Relaxed surfaces of Ba2YO4 (I4/mmm)

Miller indices refer to the conventional cell with roughly a = 4.4 Å, c = 13.6 Å. A slab's termination, or an adsorbate's site, needn't be the most stable one. Unless it was free, the lattice is the bulk crystal's, which may come from another functional.

A (103) slab (8 Ba, 16 O and 4 Y atoms, net moment 4 μB), relaxed in r2SCAN with the first 14 atoms held:
28
Lattice="4.3899 0 0 -2.195 9.3744 0 0 0 29.6506" pbc="T T F"
Ba 2.195 9.306 12.377
Y 0 6.414 12.607
O 2.195 6.414 12.607
Ba 2.195 3.522 12.837
O 0 1.727 14.149
O 0 4.872 14.169
O 0 8.017 14.189
Ba 2.195 6.222 15.502
Y 0 3.33 15.731
O 2.195 3.33 15.731
Ba 2.195 0.439 15.961
O 0 1.789 17.294
O 0 4.934 17.314
O 2.195 8.018 17.274
O 0 7.344 8.533
Y 2.195 0.04 9.447
O 0 0.175 9.595
Ba 2.195 6.433 9.763
O 0 7.796 10.831
O 0 4.693 11.162
O 2.195 1.334 11.282
Ba 2.195 3.169 18.366
Ba 0 6.943 18.835
Y 0 0.262 18.86
O 2.195 0.432 18.936
O 2.195 7.792 20.214
O 0 1.524 20.781
Ba 2.195 0.497 21.461

A (102) slab (12 Ba, 24 O and 6 Y atoms, net moment 2 μB), relaxed in r2SCAN:
42
Lattice="4.3899 0 0 0 15.9736 0 0 0 26.5505" pbc="T T F"
O 0 4.417 8.059
Ba 0 7.219 8.192
O 0 13.251 8.432
O 0 14.584 8.484
Y 2.195 4.364 8.581
O 2.195 6.377 9.259
Ba 0 1.206 9.72
O 0 8.816 9.888
Ba 2.195 13.75 10.051
O 2.195 3.144 10.245
Y 0 10.959 10.588
O 2.195 11.068 10.564
O 2.195 0.208 10.799
Ba 2.195 8.314 11.293
O 0 13.068 11.558
Ba 0 4.646 11.777
O 0 1.933 12.198
Y 2.195 1.944 12.295
O 0 10.114 12.547
O 0 6.706 13.247
Ba 0 15.109 13.191
O 2.195 3.984 13.304
Ba 2.195 11.554 13.36
O 2.195 0.576 14.003
Y 0 8.745 14.255
O 2.195 8.756 14.352
Ba 2.195 6.044 14.773
O 2.195 13.596 14.992
Ba 0 2.376 15.257
O 0 10.482 15.752
O 0 15.595 15.987
Y 2.195 15.704 15.963
O 0 7.545 16.306
Ba 0 12.913 16.5
O 2.195 1.874 16.662
Ba 2.195 9.483 16.831
O 0 4.312 17.292
Y 0 6.325 17.969
O 2.195 12.079 18.066
O 2.195 13.412 18.118
Ba 2.195 3.471 18.359
O 2.195 6.272 18.491
